Relaxed structures: amorphous SiO2/HfO2 with an oxide layer of 50% Gd and 50% Sr

Each slab has the added oxide between SiO2 below and HfO2 above. Learned potentials melted, quenched and relaxed it. DFT then relaxed only its middle, for up to 12 steps.

A slab (Gd4Hf24O106Si24Sr4), relaxed in r2SCAN:
162
Lattice="10.5 0 0 0 10.5 0 0 0 29" pbc="T T F"
O 1.267 0.123 5.243
O 0.49 7.967 5.348
O 6.557 0.323 5.438
O 2.345 2.781 5.415
O 9.202 10.196 5.484
O 3.813 0.568 5.555
O 9.549 5.747 5.736
O 5.148 8.707 5.844
Si 0.176 9.542 5.815
Si 2.338 1.19 5.873
O 1.743 5.409 5.9
O 7.135 4.186 6.061
O 4.388 4.452 6.128
Si 0.481 6.482 6.133
Si 5.132 10.328 6.1
O 7.004 6.656 6.157
Si 2.765 4.144 6.27
Si 8.097 5.47 6.437
Si 7.849 10.387 6.368
Si 6.256 7.944 6.775
Si 5.749 4.013 6.952
O 7.51 8.94 7.039
O 0.181 9.492 7.429
O 1.971 1.234 7.456
O 5.652 2.505 7.506
O 7.8 0.941 7.63
O 5.297 0.058 7.726
O 0.517 6.892 7.707
O 2.685 3.723 7.84
O 8.501 5.274 8.012
O 5.387 7.601 8.106
Si 6.307 1.23 8.277
O 5.978 4.854 8.342
Si 0.326 8.301 8.498
Si 2.272 2.344 8.586
O 3.375 6.231 9.113
O 1.776 8.498 9.223
Si 7.302 5.419 9.292
O 0.873 2.617 9.359
Si 4.854 6.91 9.466
O 3.363 2.044 9.69
O 7.825 6.955 9.722
O 9.773 8.527 9.671
O 6.267 1.375 9.865
Si 2.61 7.396 10.001
O 7.599 4.142 10.36
O 5.792 5.952 10.357
O 4.076 7.985 10.542
Si 8.426 8.232 10.482
O 7.579 9.655 10.545
Sr 4.686 3.619 10.65
Si 0.955 2.837 10.941
Si 7.02 0.576 11.078
O 1.715 6.721 11.139
O 10 3.434 11.216
Si 8.449 3.305 11.471
O 1.951 4.065 11.504
O 8.067 1.723 11.565
O 1.159 1.483 11.784
O 8.736 7.887 12.036
O 5.935 0.35 12.249
Si 1.587 5.517 12.216
O 0.035 5.591 12.696
O 3.534 1.31 12.758
Si 2.026 0.688 12.904
O 1.985 9.597 12.925
O 8.326 3.981 12.959
Si 5.047 1.26 13.308
O 2.564 5.863 13.443
Sr 3.798 8.098 13.354
O 5.622 2.746 13.532
Si 8.113 7.742 13.518
O 6.5 7.834 13.625
Si 9.399 4.964 13.689
O 8.508 6.252 14.132
O 1.381 1.112 14.364
O 8.685 8.771 14.617
O 5.172 0.459 14.718
O 10.319 4.382 14.889
Sr 6.16 5.728 15.118
Sr 0.51 9.441 15.097
Gd 1.501 5.947 15.539
O 2.33 7.923 15.531
Gd 6.538 9.368 15.475
Gd 6.433 2.314 15.709
Gd 0.962 2.678 15.7
O 7.736 4.039 15.847
O 4.948 7.751 15.782
O 7.872 0.719 15.922
O 2.611 4.111 15.916
O 5.122 5.272 17.247
O 10.382 6.456 17.247
Hf 3.586 8.026 17.171
O 9.902 2.381 17.32
O 4.706 2.388 17.424
O 4.823 9.804 17.412
O 9.973 9.455 17.485
O 2.248 9.689 17.525
O 2.559 6.12 17.612
O 7.672 6.066 17.619
O 7.446 9.224 17.582
O 2.106 2.293 17.652
Hf 8.535 4.128 17.671
Hf 8.654 0.635 17.813
O 7.4 2.41 17.822
Hf 3.502 4.207 17.774
Hf 8.861 7.707 18.017
Hf 3.507 0.751 18.057
O 4.959 7.627 18.807
O 10.216 4.344 18.911
Hf 6.072 5.907 18.983
Hf 0.998 6.114 19.024
Hf 0.71 2.531 19.102
Hf 6.054 9.387 19.091
Hf 0.88 9.492 19.093
Hf 5.954 2.505 19.201
O 10.196 0.765 19.254
O 4.857 4.175 19.432
O 7.453 0.548 19.491
O 4.906 0.735 19.483
O 2.171 4.247 19.456
O 7.426 4.242 19.474
O 10.167 7.737 19.472
O 2.161 7.826 19.507
O 2.2 0.684 19.61
O 7.421 7.711 19.58
O 1.036 2.47 21.187
O 6.282 2.475 21.192
O 1.028 5.974 21.191
O 6.28 5.969 21.177
O 1.029 9.464 21.193
O 6.282 9.465 21.186
O 3.56 2.468 21.386
O 8.809 2.472 21.381
O 3.554 5.969 21.379
O 8.807 5.972 21.39
O 3.557 9.467 21.38
O 8.808 9.473 21.393
Hf 2.445 0.718 21.672
Hf 7.696 0.722 21.676
Hf 2.444 4.219 21.67
Hf 7.693 4.222 21.671
Hf 2.439 7.719 21.674
Hf 7.695 7.721 21.671
Hf 5.028 2.469 22.775
Hf 10.28 2.471 22.77
Hf 5.03 5.968 22.762
Hf 10.278 5.971 22.778
Hf 5.028 9.466 22.768
Hf 10.28 9.47 22.78
O 1.073 0.721 23.143
O 6.322 0.718 23.144
O 1.073 4.222 23.142
O 6.322 4.226 23.143
O 6.321 7.715 23.139
O 3.882 0.717 23.199
O 9.133 0.727 23.204
O 3.882 4.22 23.196
O 9.131 4.219 23.2
O 1.072 7.721 23.152
O 3.881 7.719 23.195
O 9.13 7.722 23.205

A slab (Gd4Hf24O106Si24Sr4), relaxed in r2SCAN:
162
Lattice="10.5 0 0 0 10.5 0 0 0 30" pbc="T T F"
O 7.506 3.908 5.469
O 10.264 2.8 5.746
O 5.923 6.235 5.658
Si 6.281 4.722 6.23
Si 8.931 3.667 6.255
O 4.933 3.802 6.302
O 3.517 6.931 6.287
O 5.306 8.948 6.3
O 1.143 0.468 6.376
O 2.437 2.69 6.383
Si 5.055 7.336 6.524
O 4.754 1.205 6.594
O 9.44 5.187 6.565
Si 0.943 2.064 6.661
O 1.452 8.335 6.782
Si 3.985 2.627 6.931
O 1.377 5.684 7.107
Si 2.263 7.018 7.29
Si 4.836 10.209 7.259
Si 1.723 9.815 7.361
O 8.547 2.899 7.638
O 6.855 5.044 7.719
O 3.308 9.922 7.686
Si 10.419 5.594 7.786
O 5.298 7.05 8.111
O 0.447 2.175 8.231
O 3.798 2.827 8.535
O 10.167 6.987 8.562
O 5.816 10.239 8.565
Si 6.586 6.3 8.703
Si 9.658 3 8.816
O 7.691 7.498 8.768
O 1.031 9.946 8.783
O 2.628 7.058 8.871
O 10.247 4.505 8.968
Si 9.07 7.502 9.688
Si 5.917 0.28 10.082
Si 3.905 2.723 10.13
O 6.28 5.882 10.229
O 9.624 8.957 10.174
O 9.103 2.761 10.306
Si 0.705 9.385 10.269
O 7.42 0.804 10.404
O 4.857 1.453 10.409
Si 2.373 6.784 10.431
O 4.471 4.12 10.659
O 1.579 8.136 10.836
O 1.529 5.528 10.869
O 2.552 2.493 10.973
O 8.968 6.55 10.985
O 5.565 9.572 11.067
Si 5.046 5.514 11.207
O 3.847 6.645 11.17
Si 7.914 2.054 11.31
O 1.101 10.48 11.386
Gd 10.169 4.67 11.46
O 6.753 3.034 11.73
O 8.779 1.76 12.646
Si 2.216 2.692 12.578
O 3.424 9.434 12.645
Si 5.074 9.37 12.592
O 5.523 5.368 12.744
O 0.78 3.349 12.759
Si 1.966 10.223 12.766
O 5.62 7.991 13.121
Sr 7.73 6.787 13.24
O 2.328 1.214 13.281
O 3.245 3.622 13.41
O 8.924 4.412 13.397
Gd 5.42 3.316 13.519
O 5.685 0.085 13.56
O 1.088 9.367 13.783
Si 8.741 2.857 13.889
Sr 3.59 6.791 13.869
O 7.287 2.758 14.653
O 1.252 6.654 14.692
O 9.849 2.355 14.95
O 8.976 7.896 15.054
Sr 1.092 4.268 15.173
Si 5.903 10.321 15.173
Hf 0.351 8.291 15.255
O 5.386 8.89 15.721
O 7.325 0.289 15.835
O 4.893 0.919 15.937
O 5.265 3.729 15.894
O 3.533 5.762 16.128
Hf 6.481 2.221 16.523
O 0.298 10.064 16.456
Hf 9.914 1.449 16.732
O 2.114 8.148 16.922
Si 2.493 6.54 17.136
Sr 7.663 8.575 17.18
O 0.705 2.745 17.257
Gd 3.977 9.794 17.278
O 8.3 2.586 17.363
O 1.218 5.602 17.42
Hf 4.597 4.541 17.657
O 9.759 8.025 18.212
O 5.918 3.019 18.276
Hf 0.657 9.379 18.443
O 5.811 10.03 18.357
O 2.386 0.159 18.535
O 3.069 3.633 18.525
O 6.25 5.528 18.455
O 3.492 6.429 18.455
O 9.742 0.401 18.57
Hf 1.097 4.026 18.819
O 9.58 4.751 18.762
Hf 7.759 3.959 18.975
O 1.383 7.997 19.782
O 7.201 8.011 19.757
Gd 9.79 6.64 19.961
O 0.863 2.43 20.082
Hf 6.051 9.652 20.231
Hf 2.443 1.101 20.283
O 8.235 2.653 20.265
Hf 6.067 6.453 20.278
Hf 9.496 1.228 20.377
Hf 2.888 6.858 20.379
O 4.632 8.022 20.39
O 1.192 5.387 20.494
O 7.768 5.344 20.661
O 0.866 10.469 20.743
O 4.275 0.176 20.751
O 4.368 5.39 20.776
O 7.902 10.45 20.79
O 2.637 1.275 22.411
O 6.138 1.279 22.411
O 9.638 1.274 22.412
O 2.636 6.522 22.395
O 6.134 6.526 22.394
O 9.64 6.523 22.398
O 2.637 3.993 22.596
O 6.139 3.998 22.598
O 9.641 3.993 22.594
O 2.636 9.248 22.602
O 9.636 9.247 22.602
O 6.138 9.251 22.606
Hf 0.889 5.11 22.877
Hf 4.387 5.109 22.876
Hf 7.891 5.109 22.875
Hf 0.887 10.362 22.894
Hf 4.387 10.362 22.893
Hf 7.888 10.363 22.895
Hf 2.638 2.525 23.993
Hf 6.139 2.527 23.993
Hf 9.64 2.527 23.992
Hf 2.636 7.768 23.984
Hf 6.137 7.769 23.984
Hf 9.637 7.771 23.985
O 7.886 6.475 24.348
O 0.891 1.228 24.37
O 4.389 1.227 24.369
O 7.889 1.23 24.37
O 0.888 3.672 24.412
O 4.387 3.67 24.409
O 7.891 3.672 24.408
O 0.89 6.473 24.354
O 4.386 6.472 24.352
O 0.885 8.915 24.415
O 4.385 8.913 24.413
O 7.888 8.915 24.417

A slab (Gd4Hf24O106Si24Sr4), relaxed in r2SCAN:
162
Lattice="10.5 0 0 0 10.5 0 0 0 29" pbc="T T F"
O 0.204 5.249 5.125
O 2.096 7.242 5.258
O 9.776 2.42 5.38
O 7.091 1.838 5.525
O 10 7.893 5.48
O 7.37 8.236 5.463
O 4.869 7.239 5.594
O 8.949 10.359 5.589
Si 0.604 6.722 5.745
Si 8.625 1.405 6.011
Si 10.411 3.842 5.962
O 4.255 3.054 6.13
Si 3.409 7.758 6.103
Si 8.78 8.806 6.062
O 3.461 9.398 6.127
Si 6.324 7.329 6.316
Si 5.748 2.313 6.413
O 1.421 3.504 6.545
O 7.015 5.874 6.505
O 5.224 0.851 6.934
O 9.135 4.276 6.874
O 2.651 1.291 7.121
Si 2.862 2.906 7.051
Si 3.783 0.12 7.158
O 6.499 3.457 7.285
Si 7.624 4.631 7.329
O 0.657 6.54 7.363
O 3.221 7.095 7.581
O 8.755 1.414 7.654
O 8.639 8.682 7.71
O 6.136 8.044 7.779
Si 1.826 6.92 8.404
O 3.176 3.6 8.51
O 3.758 9.966 8.619
Si 7.291 8.768 8.669
O 7.843 4.937 8.892
O 7.026 10.352 8.917
Si 8.11 1.05 9.106
O 1.543 8.398 9.113
O 1.971 5.769 9.521
O 7.443 2.411 9.693
Si 2.833 9.284 9.718
O 9.849 3.54 9.84
Si 2.736 4.345 9.905
Si 8.249 3.826 10.005
O 7.609 7.994 10.054
O 9.208 0.481 10.151
O 3.585 8.177 10.632
O 1.723 3.417 10.728
O 2.386 10.459 10.728
O 3.932 4.654 10.945
O 5.905 6.153 11.036
Sr 10.146 8.062 11.007
Si 0.191 3.391 11.236
O 7.986 4.205 11.506
Si 7.046 7.23 11.452
O 4.912 0.901 11.62
Si 9.274 0.762 11.804
Si 3.447 0.471 11.918
O 10.308 2.024 11.984
Si 4.771 5.568 12.043
O 8.465 6.574 11.963
O 10.429 4.673 12.222
Si 3.122 8.07 12.204
O 10.016 9.952 12.361
O 7.874 0.999 12.487
Sr 6.302 2.777 12.508
O 6.433 8.182 12.514
O 1.559 7.907 12.555
O 2.513 1.477 12.747
O 3.736 6.675 12.725
O 3.517 9.528 12.885
Si 8.979 5.281 12.962
O 5.289 4.818 13.332
Sr 6.184 10.119 13.596
Gd 1.137 10.016 13.846
O 8.029 4.444 13.948
Gd 1.552 5.684 14.041
O 9.904 6.214 14.023
Si 2.787 2.179 14.254
O 2.118 3.625 14.264
O 4.415 2.202 14.463
O 2.164 1 15.181
Gd 6.473 4.876 15.442
O 0.168 9.203 15.414
O 5.64 10.316 15.849
O 1.49 6.383 16.029
Gd 9.763 7.394 16.088
O 7.576 6.543 16.202
Hf 4.982 1.501 16.341
O 6.499 2.839 16.311
Sr 1.762 10.066 17.403
O 3.404 1.635 17.645
O 5.712 5.08 17.765
O 8.511 8.38 17.849
O 0.594 7.911 17.924
O 8.357 1.127 17.98
O 0.604 1.488 17.993
O 0.509 4.564 18.028
O 3.062 4.585 17.956
O 8.226 4.625 18.038
Hf 1.73 6.189 18.102
O 5.943 8.261 18.099
O 5.881 1.137 18.187
Hf 7.174 6.536 18.218
Hf 7.273 2.859 18.317
Hf 1.893 2.967 18.445
Hf 7.23 9.943 18.413
O 3.396 6.766 19.123
O 3.491 9.899 19.223
Hf 4.55 4.778 19.39
Hf 9.834 1.154 19.51
Hf 9.871 8.257 19.525
Hf 4.405 1.171 19.553
Hf 9.673 4.681 19.553
O 8.662 6.521 19.628
Hf 4.614 8.28 19.581
O 8.673 2.879 19.797
O 5.901 3.128 19.823
O 8.598 9.92 19.839
O 3.36 2.913 19.856
O 0.599 9.947 19.929
O 0.692 6.364 19.953
O 5.856 6.42 19.985
O 5.927 9.979 20.041
O 0.661 2.978 20.052
O 4.754 1.209 21.628
O 10.006 1.21 21.626
O 4.754 4.709 21.629
O 10.005 4.708 21.624
O 4.755 8.208 21.625
O 10.004 8.214 21.625
O 2.034 1.213 21.821
O 7.283 1.206 21.826
O 2.033 4.712 21.823
O 7.281 4.705 21.823
O 2.032 8.214 21.818
O 7.282 8.21 21.824
Hf 0.919 2.962 22.109
Hf 6.167 2.956 22.112
Hf 0.919 6.464 22.106
Hf 6.168 6.458 22.111
Hf 0.916 9.963 22.107
Hf 6.168 9.959 22.112
Hf 3.502 1.21 23.212
Hf 8.756 1.208 23.214
Hf 3.505 4.711 23.214
Hf 8.755 4.707 23.21
Hf 3.502 8.212 23.209
Hf 8.755 8.211 23.212
O 2.357 2.963 23.638
O 4.799 2.959 23.586
O 7.609 2.959 23.639
O 10.05 2.962 23.582
O 2.359 6.463 23.633
O 4.801 6.463 23.585
O 7.611 6.457 23.634
O 10.051 6.463 23.579
O 2.352 9.963 23.637
O 4.793 9.959 23.58
O 7.604 9.959 23.645
O 10.046 9.963 23.582

A slab (Gd4Hf24O106Si24Sr4), relaxed in r2SCAN:
162
Lattice="10.5 0 0 0 10.5 0 0 0 29" pbc="T T F"
O 7.592 0.254 5.168
O 5.003 0.852 5.158
O 8.409 8.034 5.173
O 2.281 0.068 5.444
O 10.147 10.115 5.394
O 7.334 5.437 5.545
O 4.732 4.597 5.608
O 6.743 2.852 5.713
Si 8.635 9.6 5.695
Si 6.46 1.243 5.828
O 3.147 2.494 5.911
O 2.041 4.934 5.881
Si 3.574 0.929 5.957
O 9.927 5.965 5.978
Si 8.407 6.592 6.004
Si 6.264 4.363 6.163
Si 3.355 4.049 6.296
Si 0.918 10.482 6.342
Si 0.693 5.272 6.749
O 0.814 1.424 7.065
O 8.428 9.501 7.305
O 3.861 0.274 7.432
O 6.341 0.931 7.421
O 0.218 3.897 7.414
O 7.872 6.981 7.496
O 0.94 9.397 7.546
O 5.873 8.886 7.612
O 6.105 4.55 7.795
O 3.555 4.084 7.922
O 1.153 6.205 7.977
Si 7.405 8.448 8
Si 5.293 10.36 8.073
Si 0.314 2.493 8.155
O 9.287 2.164 8.548
Si 4.897 4.13 8.835
Si 0.978 9.589 9.174
Si 0.777 6.54 9.486
O 1.09 2.72 9.576
O 7.706 8.181 9.599
O 10.227 10.486 9.638
O 5.307 10.388 9.672
Si 9.116 1.169 9.833
O 5.133 2.868 9.762
O 4.551 5.415 9.817
O 0.943 8.108 9.824
O 9.707 6.284 9.87
O 2.302 10.212 9.872
O 7.75 0.419 10.025
O 1.839 5.78 10.443
Si 8.582 7.253 10.586
Si 6.373 0.246 10.885
Si 3.339 5.235 10.891
O 9.486 2.188 11.087
Si 0.601 2.608 11.158
O 3.282 3.636 11.236
Si 2.456 0.273 11.399
Si 4.69 2.494 11.355
O 3.779 1.145 11.533
O 6.166 1.711 11.555
O 1.233 1.255 11.73
O 7.774 6.294 11.701
O 9.288 8.13 11.817
O 6.394 9.641 12.021
O 0.751 3.79 12.236
O 3.624 6.064 12.236
O 2.36 9.643 12.571
Sr 1.439 7.296 12.787
O 4.824 3.182 12.928
Si 8.564 7.146 12.989
Sr 8.923 3.869 13.214
Gd 5.445 6.252 13.627
Gd 2.619 3.64 13.682
O 9.745 6.331 13.684
O 7.405 7.683 13.934
O 6.67 4.44 14.186
Gd 6.217 9.753 14.189
O 1.994 1.689 14.347
Si 5.802 3.079 14.279
O 6.755 1.781 14.411
O 4.824 8.036 14.635
Hf 2.369 10.21 14.566
O 3.599 5.574 14.872
O 4.249 0.182 14.978
O 9.581 2.498 15.014
O 2.024 8.186 15.002
O 4.634 3.088 15.422
O 0.667 10.466 15.631
O 7.841 10.121 15.717
O 1.889 3.758 15.892
Hf 8.102 1.521 16.048
Hf 0.793 1.944 16.067
Hf 3.571 7.487 16.066
Sr 9.651 8.512 16.282
Hf 3.585 4.44 16.639
O 5.245 6.23 16.771
Gd 4.634 1.121 16.988
O 3.867 9.133 17.179
O 6.685 2.072 17.255
O 2.227 1.44 17.446
O 9.599 1.798 17.462
O 2.723 6.065 17.54
O 7.965 6.818 17.477
Si 6.343 6.63 17.905
O 4.021 3.066 18.069
O 9.187 9.434 18.457
O 5.924 8.006 18.715
O 1.728 9.075 18.715
O 6.607 5.383 18.904
O 5.62 10.481 18.893
O 0.735 3.49 18.951
O 0.104 6.364 19.047
Hf 3.8 9.25 19.139
Hf 2.344 2.338 19.272
Hf 8.649 5.988 19.256
Hf 9.668 2.331 19.36
Hf 1.999 5.918 19.434
Hf 7.316 9.5 19.409
Sr 6.086 3.092 19.457
Hf 0.234 9.582 19.71
O 0.599 0.979 19.783
O 8.621 4.02 19.924
O 3.296 0.611 19.96
O 8.331 0.754 20.029
O 3.004 4.249 20.013
O 3.227 7.475 19.997
O 8.331 7.743 20.096
O 1.806 2.417 21.606
O 7.055 2.42 21.617
O 1.803 5.92 21.61
O 7.05 5.922 21.623
O 1.801 9.412 21.606
O 7.049 9.415 21.619
O 4.335 2.416 21.807
O 9.582 2.418 21.811
O 4.333 5.916 21.804
O 9.579 5.918 21.811
O 4.33 9.413 21.812
O 9.578 9.413 21.815
Hf 3.221 0.664 22.089
Hf 8.47 0.665 22.101
Hf 3.219 4.165 22.088
Hf 8.467 4.166 22.103
Hf 3.216 7.664 22.091
Hf 8.463 7.666 22.105
Hf 0.559 2.414 23.194
Hf 5.804 2.414 23.201
Hf 0.554 5.914 23.197
Hf 5.799 5.915 23.204
Hf 0.558 9.412 23.196
Hf 5.803 9.413 23.204
O 1.852 0.662 23.56
O 4.657 0.666 23.623
O 7.099 0.667 23.572
O 9.912 0.665 23.623
O 1.853 4.161 23.563
O 4.656 4.168 23.62
O 7.099 4.162 23.578
O 9.911 4.168 23.625
O 1.853 7.667 23.57
O 4.656 7.662 23.623
O 7.099 7.67 23.583
O 9.91 7.662 23.627

A slab (Gd4Hf24O106Si24Sr4), relaxed in r2SCAN:
162
Lattice="10.5 0 0 0 10.5 0 0 0 29" pbc="T T F"
O 1.678 7.81 5.067
O 2.26 10.498 5.3
O 1.025 2.388 5.51
O 9.948 6.637 5.532
O 1.518 5.007 5.565
O 4.038 8.484 5.719
O 7.526 5.428 5.838
Si 1.042 6.544 5.849
Si 2.509 8.99 5.825
Si 2.102 1.363 6.175
O 3.497 2.172 6.165
O 5.747 3.474 6.24
O 5.216 6.1 6.2
O 5.687 0.768 6.325
Si 0.705 3.779 6.285
O 9.637 4.157 6.258
Si 9.001 5.64 6.387
Si 6.244 4.941 6.686
Si 4.938 7.596 6.728
Si 4.978 2.168 6.78
O 6.199 8.6 7
O 1.365 6.654 7.448
O 2.074 9.091 7.378
Si 6.011 10.142 7.466
O 1.629 1.094 7.724
O 0.963 3.523 7.887
O 8.922 6.267 7.879
O 7.383 0.137 8.134
O 4.189 7.248 8.096
O 9.574 1.588 8.183
O 6.573 4.87 8.293
O 4.911 2.234 8.423
Si 1.471 7.997 8.373
Si 0.591 2.062 8.527
O 4.709 10.22 8.492
O 10.448 8.305 8.8
Si 8.236 1.189 9.002
Si 6.065 3.417 9.142
O 7.432 2.557 9.161
Si 9.454 7.042 9.208
Si 4.164 7.449 9.709
O 5.855 7.39 9.721
O 2.345 7.702 9.68
O 0.924 1.955 10.088
O 10.307 5.991 10.129
Si 4.498 10.383 10.086
O 8.327 7.67 10.207
O 8.768 0.695 10.465
O 2.956 3.607 10.491
O 3.286 0.878 10.572
O 5.672 3.742 10.638
O 4.033 6.09 10.605
O 4.093 8.915 10.637
Si 2.355 2.162 10.804
O 5.816 0.421 10.878
Si 6.902 7.177 10.873
Si 3.3 4.929 11.393
Si 0.251 5.616 11.642
O 1.882 5.629 11.823
O 7.221 5.912 11.813
O 10.346 4.047 11.869
Sr 1.793 8.346 11.942
Si 9.175 0.403 11.994
O 6.389 8.247 12.056
O 10.165 9.693 12.28
O 1.87 2.186 12.386
Si 6.144 0.586 12.459
Gd 6.237 4.149 12.701
O 10.371 6.721 12.722
O 7.708 0.178 12.75
O 9.761 1.73 12.848
Si 0.435 2.905 12.84
O 4.002 4.544 12.801
O 5.777 2.001 13.09
Sr 8.55 8.021 13.301
Si 5.314 8.389 13.305
O 3.855 7.74 13.356
O 5.213 10.063 13.369
Sr 3.577 2.126 14.32
O 0.663 3.335 14.36
O 6.215 8.026 14.61
O 7.803 3.795 14.704
Sr 3.215 5.908 14.918
O 4.921 3.995 15.2
O 8.841 9.788 15.158
Gd 9.543 2.086 15.297
Gd 6.694 9.839 15.803
O 4.837 0.836 15.985
O 0.905 0.946 16.092
Hf 6.525 3.495 16.11
O 1.398 7.407 16.092
Gd 0.164 9.326 16.084
O 7.584 1.647 16.339
O 6.883 4.989 17.496
O 6.796 8.029 17.482
O 2.459 5.226 17.561
O 9.678 7.865 17.645
O 9.797 2.501 17.694
O 9.768 5.318 17.762
Hf 0.936 6.506 17.774
O 2.735 10.342 17.802
Hf 4.489 1.064 17.861
O 9.781 10.486 17.912
O 6.385 0.031 17.984
Hf 1.145 1.311 18.101
O 2.998 2.439 18.082
O 5.813 2.643 18.116
Hf 8.09 6.649 18.086
Hf 8.115 1.296 18.271
O 1.227 8.035 19.111
Hf 2.671 4.14 19.202
O 4.528 8.065 19.198
Hf 9.821 3.938 19.266
Hf 6.385 4.124 19.322
Hf 6.3 8.996 19.282
Hf 2.914 9.15 19.39
Hf 9.816 9.102 19.374
O 1.012 2.85 19.476
O 8.049 2.828 19.532
O 4.544 4.863 19.734
O 8.085 7.933 19.675
O 1.029 0.033 19.79
O 4.518 0.095 19.777
O 1.01 5.336 19.761
O 8.033 5.349 19.775
O 8.124 10.464 19.826
O 2.802 4.098 21.434
O 6.304 4.098 21.436
O 9.804 4.099 21.438
O 2.804 9.348 21.423
O 6.301 9.35 21.424
O 9.804 9.353 21.422
O 2.803 1.374 21.618
O 6.303 1.374 21.621
O 9.803 1.379 21.619
O 2.804 6.622 21.629
O 6.304 6.622 21.627
O 9.804 6.624 21.617
Hf 1.052 0.259 21.905
Hf 4.552 0.258 21.904
Hf 8.053 0.261 21.904
Hf 1.052 5.507 21.918
Hf 4.553 5.508 21.919
Hf 8.054 5.507 21.919
Hf 2.803 2.84 23.014
Hf 6.303 2.84 23.016
Hf 9.803 2.84 23.017
Hf 2.804 8.096 23.01
Hf 6.304 8.097 23.01
Hf 9.804 8.095 23.005
O 1.053 1.691 23.436
O 4.551 1.691 23.434
O 8.053 1.691 23.438
O 1.054 4.133 23.39
O 4.552 4.133 23.389
O 8.052 4.133 23.392
O 1.048 6.946 23.44
O 4.554 6.946 23.442
O 8.057 6.947 23.439
O 1.052 9.386 23.376
O 4.551 9.387 23.377
O 8.05 9.386 23.373

A slab (Gd4Hf24O106Si24Sr4), relaxed in r2SCAN:
162
Lattice="10.5 0 0 0 10.5 0 0 0 29" pbc="T T F"
O 5.72 2.302 5.138
O 0.426 2.668 5.073
O 3.056 2.138 5.195
O 8.345 2.953 5.226
O 6.562 4.777 5.704
Si 6.883 3.196 5.833
Si 9.728 3.36 5.934
Si 4.426 1.811 5.986
Si 1.737 2.535 6.029
O 4.343 6.039 6.028
O 10.031 4.957 6.059
O 3.531 8.483 6.106
O 1.696 6.511 6.207
O 4.562 0.267 6.363
Si 3.181 6.99 6.608
O 1.871 3.975 6.797
Si 5.746 5.693 6.753
Si 0.891 5.282 6.899
O 1.403 1.349 7.105
O 6.633 6.939 7.241
Si 4.098 9.515 7.229
O 4.299 2.592 7.409
O 6.863 2.815 7.428
O 9.836 2.84 7.488
O 9.449 0.381 7.963
Si 0.095 1.511 8.061
O 5.412 4.876 8.114
O 5.341 8.984 8.118
Si 5.512 3.273 8.228
O 3.284 7.019 8.243
O 7.892 8.933 8.29
O 0.522 5.616 8.437
Si 6.588 8.017 8.445
O 2.936 9.624 8.381
Si 8.449 10.255 9.081
Si 2.642 8.23 9.22
O 7.325 0.856 9.492
O 0.594 1.685 9.598
O 1.111 7.813 9.612
O 5.481 2.697 9.716
O 9.124 6.647 9.72
Si 0.219 6.439 9.755
O 6.573 7.298 9.892
O 5.088 10.498 10.294
Si 6.06 1.282 10.404
O 9.194 9.977 10.516
Si 7.811 6.554 10.673
O 3.309 8.598 10.662
O 2.781 0.809 10.924
Si 1.381 1.597 11.013
O 0.623 5.586 11.069
Si 3.823 10.08 11.191
O 7.396 5.17 11.306
O 1.608 3.109 11.563
O 6.03 1.778 11.901
O 8.31 7.475 11.927
Si 9.455 0.175 11.993
O 0.553 0.596 12.033
Sr 5.421 4.038 11.989
Si 1.296 4.603 12.195
O 8.58 1.359 12.498
O 2.761 5.319 12.511
O 6.713 9.604 12.696
O 4.047 9.875 12.778
Si 7.924 8.574 13.033
O 9.337 9.429 13.128
O 0.372 4.519 13.489
Sr 8.548 5.454 13.64
Gd 6.833 1.31 13.889
Si 3.472 5.892 13.901
Sr 1.579 9.296 13.853
O 4.917 5.17 14.015
O 3.663 7.5 13.956
Hf 5.306 8.752 13.983
O 7.339 3.418 14.213
O 7.164 7.732 14.202
O 4.623 2.178 14.398
O 2.764 5.216 15.179
O 0.573 7.86 15.301
O 5.618 9.982 15.389
Si 3.629 1.463 15.496
O 2.869 0.031 15.572
O 2.506 2.625 15.655
Gd 0.744 4.033 15.763
Hf 4.346 3.98 15.759
O 9.151 4.998 16.013
Hf 7.858 3.481 16.143
O 9.652 2.381 16.204
O 7.335 1.364 16.27
O 6.087 4.587 16.419
Si 0.696 7.528 16.832
O 4.535 1.691 16.856
O 0.347 10.378 16.91
O 1.154 5.962 17.066
Hf 9.174 0.751 17.288
Hf 5.985 0.154 17.4
Hf 2.221 10.361 17.573
O 3.798 4.334 17.667
O 1.839 8.365 17.769
O 7.775 9.76 17.84
O 9.948 7.709 17.897
O 0.745 3.802 18.136
O 7.807 3.894 18.156
O 4.174 9.974 18.223
O 5.819 7.801 18.305
Gd 9.522 5.429 18.384
Gd 5.868 5.505 18.493
Hf 2.311 5.244 18.724
O 1.865 1.251 18.925
O 6.428 1.402 18.925
O 9.384 1.563 19.074
O 3.788 6.464 19.313
O 7.803 6.462 19.275
Hf 7.597 8.384 19.425
Sr 4.156 2.247 19.467
Hf 4.294 8.378 19.579
Hf 0.598 2.631 19.716
O 0.82 6.274 19.663
Hf 0.643 8.186 19.709
Hf 7.646 2.757 19.762
O 2.304 3.854 20.185
O 6.021 3.945 20.171
O 9.45 3.883 20.234
O 2.391 9.138 20.152
O 9.422 9.099 20.174
O 5.974 9.267 20.278
O 0.676 2.731 21.849
O 4.179 2.731 21.846
O 7.686 2.729 21.85
O 0.676 7.982 21.839
O 4.178 7.983 21.839
O 7.681 7.978 21.841
O 0.676 0.009 22.033
O 4.18 0.009 22.035
O 7.679 0.006 22.03
O 0.674 5.256 22.041
O 4.176 5.255 22.043
O 7.679 5.255 22.042
Hf 2.424 4.142 22.332
Hf 5.927 4.143 22.333
Hf 9.426 4.138 22.336
Hf 2.426 9.395 22.319
Hf 5.928 9.392 22.323
Hf 9.427 9.389 22.319
Hf 0.676 1.474 23.429
Hf 4.179 1.478 23.428
Hf 7.68 1.471 23.428
Hf 0.675 6.73 23.425
Hf 4.175 6.731 23.426
Hf 7.677 6.728 23.428
O 2.427 0.327 23.848
O 9.425 0.322 23.849
O 2.429 2.768 23.803
O 5.926 2.769 23.803
O 9.428 2.766 23.811
O 2.424 8.022 23.791
O 5.923 8.023 23.797
O 9.427 8.021 23.797
O 5.931 0.327 23.851
O 2.424 5.581 23.856
O 5.926 5.583 23.855
O 9.425 5.579 23.858
